Relaxed surfaces of UCoNi (Imma)

Miller indices refer to the conventional cell with roughly a = 4.9 Å, b = 5.0 Å, c = 7.0 Å. A slab's termination, or an adsorbate's site, needn't be the most stable one. Unless it was free, the lattice is the bulk crystal's, which may come from another functional.

A (101) slab (16 Co, 16 Ni and 16 U atoms), relaxed in r2SCAN with the first 24 atoms held:
48
Lattice="5.0071 0 0 0 16.962 0 0 0 21.9443" pbc="T T F"
Co 0.016 7.385 6.537
Co 2.488 7.385 6.537
Co 0.016 15.866 6.537
Co 2.488 15.866 6.537
Ni 3.755 0.999 6.618
Co 2.53 3.11 6.604
Co 4.981 3.11 6.604
Ni 1.252 5.247 6.609
Ni 3.755 9.48 6.618
Co 2.53 11.591 6.604
Co 4.981 11.591 6.604
Ni 1.252 13.728 6.609
U 3.755 5.073 7.924
U 3.755 13.554 7.924
U 1.252 0.801 7.968
U 1.252 9.282 7.968
Ni 1.252 3.684 8.466
Ni 3.755 7.924 8.466
Ni 1.252 12.165 8.466
Ni 3.755 16.405 8.466
U 3.755 2.295 9.008
U 1.252 6.567 8.963
U 3.755 10.776 9.008
U 1.252 15.048 8.963
Co 2.514 4.45 10.418
Co 4.997 4.45 10.418
Ni 3.755 6.544 10.417
Co 2.514 12.931 10.418
Co 4.997 12.931 10.418
Ni 3.755 15.025 10.417
Co 2.505 0.184 10.506
Co 5.006 0.184 10.506
Ni 1.252 2.303 10.479
Co 2.505 8.665 10.506
Co 5.006 8.665 10.506
Ni 1.252 10.784 10.479
U 1.252 6.673 12.078
U 1.252 15.154 12.078
U 3.755 2.268 12.297
U 3.755 10.749 12.297
Ni 3.755 5.128 12.388
Ni 3.755 13.609 12.388
Ni 1.252 0.93 12.474
Ni 1.252 9.411 12.474
U 1.252 3.855 12.814
U 3.755 7.814 12.846
U 1.252 12.336 12.814
U 3.755 16.295 12.846

A (101) slab (16 Co, 16 Ni and 16 U atoms), relaxed in r2SCAN with the first 24 atoms held:
48
Lattice="5.0071 0 0 0 16.962 0 0 0 21.9443" pbc="T T F"
U 1.252 3.822 6.616
U 3.755 7.821 6.61
U 1.252 12.303 6.616
U 3.755 16.302 6.61
Ni 1.252 0.915 7.002
Ni 3.755 5.108 7.04
Ni 1.252 9.396 7.002
Ni 3.755 13.589 7.04
U 3.755 2.253 7.169
U 3.755 10.734 7.169
U 1.252 6.658 7.359
U 1.252 15.139 7.359
Co 0 0.168 8.973
Co 2.504 0.168 8.973
Ni 1.252 2.3 8.99
Co 0 4.433 9.008
Co 2.504 4.433 9.008
Ni 3.755 6.541 8.99
Co 0 8.649 8.973
Co 2.504 8.649 8.973
Ni 1.252 10.781 8.99
Co 0 12.914 9.008
Co 2.504 12.914 9.008
Ni 3.755 15.022 8.99
U 3.755 2.278 10.338
U 3.755 10.759 10.338
U 1.252 6.594 10.352
U 1.252 15.075 10.352
Ni 1.252 3.693 10.933
Ni 1.252 12.174 10.933
Ni 3.755 7.982 10.968
Ni 3.755 16.463 10.968
U 3.755 5.116 11.729
U 3.755 13.597 11.729
U 1.252 0.816 12.532
U 1.252 9.297 12.532
Co 2.509 2.969 12.79
Co 5.002 2.969 12.79
Ni 1.252 5.161 12.836
Co 2.509 11.45 12.79
Co 5.002 11.45 12.79
Ni 1.252 13.642 12.836
Ni 3.755 0.91 12.932
Co 0.011 7.298 12.891
Co 2.493 7.298 12.891
Ni 3.755 9.391 12.932
Co 0.011 15.779 12.891
Co 2.493 15.779 12.891

A (101) slab with C added as an adsorbate (1 C, 16 Co, 16 Ni and 16 U atoms, net moment 1.8 μB), relaxed in r2SCAN with the first 24 atoms held:
49
Lattice="5.0071 0 0 0 16.962 0 0 0 21.9443" pbc="T T F"
Co 0.016 7.385 6.537
Co 2.488 7.385 6.537
Co 0.016 15.866 6.537
Co 2.488 15.866 6.537
Ni 3.755 0.999 6.618
Co 2.53 3.11 6.604
Co 4.981 3.11 6.604
Ni 1.252 5.247 6.609
Ni 3.755 9.48 6.618
Co 2.53 11.591 6.604
Co 4.981 11.591 6.604
Ni 1.252 13.728 6.609
U 3.755 5.073 7.924
U 3.755 13.554 7.924
U 1.252 0.801 7.968
U 1.252 9.282 7.968
Ni 1.252 3.684 8.466
Ni 3.755 7.924 8.466
Ni 1.252 12.165 8.466
Ni 3.755 16.405 8.466
U 3.755 2.295 9.008
U 1.252 6.567 8.963
U 3.755 10.776 9.008
U 1.252 15.048 8.963
Co 2.459 0.112 10.529
Co 4.997 0.127 10.512
Ni 1.298 2.3 10.467
Co 0.068 4.483 10.503
Co 2.53 4.463 10.489
Ni 3.776 6.56 10.477
Co 2.468 8.625 10.482
Co 4.995 8.664 10.497
Ni 1.251 10.768 10.468
Co 0.037 12.938 10.475
Co 2.526 12.894 10.465
Ni 3.746 15.017 10.495
U 3.906 2.433 11.721
U 1.258 6.416 12.044
U 1.241 14.837 12.012
U 3.755 10.925 12.205
Ni 1.248 9.347 12.448
Ni 1.158 0.89 12.517
Ni 3.795 5.19 12.486
Ni 3.766 13.614 12.465
U 3.739 8.085 12.849
U 1.277 12.002 12.992
U 3.723 16.625 12.991
U 1.428 3.801 13.24
C 2.584 1.804 13.368

A (101) slab (16 Co, 16 Ni and 16 U atoms, net moment 0.1 μB), relaxed in r2SCAN with the first 24 atoms held:
48
Lattice="5.0071 0 0 0 16.962 0 0 0 21.9443" pbc="T T F"
Co 0.016 7.385 6.537
Co 2.488 7.385 6.537
Co 0.016 15.866 6.537
Co 2.488 15.866 6.537
Ni 3.755 0.999 6.618
Co 2.53 3.11 6.604
Co 4.981 3.11 6.604
Ni 1.252 5.247 6.609
Ni 3.755 9.48 6.618
Co 2.53 11.591 6.604
Co 4.981 11.591 6.604
Ni 1.252 13.728 6.609
U 3.755 5.073 7.924
U 3.755 13.554 7.924
U 1.252 0.801 7.968
U 1.252 9.282 7.968
Ni 1.252 3.684 8.466
Ni 3.755 7.924 8.466
Ni 1.252 12.165 8.466
Ni 3.755 16.405 8.466
U 3.755 2.295 9.008
U 1.252 6.567 8.963
U 3.755 10.776 9.008
U 1.252 15.048 8.963
Co 0.013 0.183 10.465
Co 2.488 0.178 10.464
Ni 1.254 2.305 10.468
Co 0.014 4.47 10.466
Co 2.489 4.473 10.467
Ni 3.758 6.561 10.462
Co 0.017 8.666 10.46
Co 2.492 8.667 10.462
Ni 1.254 10.789 10.469
Co 2.495 12.949 10.469
Co 0.019 12.951 10.47
Ni 3.761 15.042 10.467
U 1.258 14.845 12.121
U 3.754 2.483 12.174
U 1.254 6.368 12.161
U 3.758 10.962 12.18
Ni 1.251 0.861 12.427
Ni 3.756 5.179 12.442
Ni 1.254 9.349 12.426
Ni 3.759 13.655 12.448
U 3.759 8.108 12.785
U 3.756 16.591 12.797
U 1.25 3.484 12.982
U 1.254 11.972 12.988
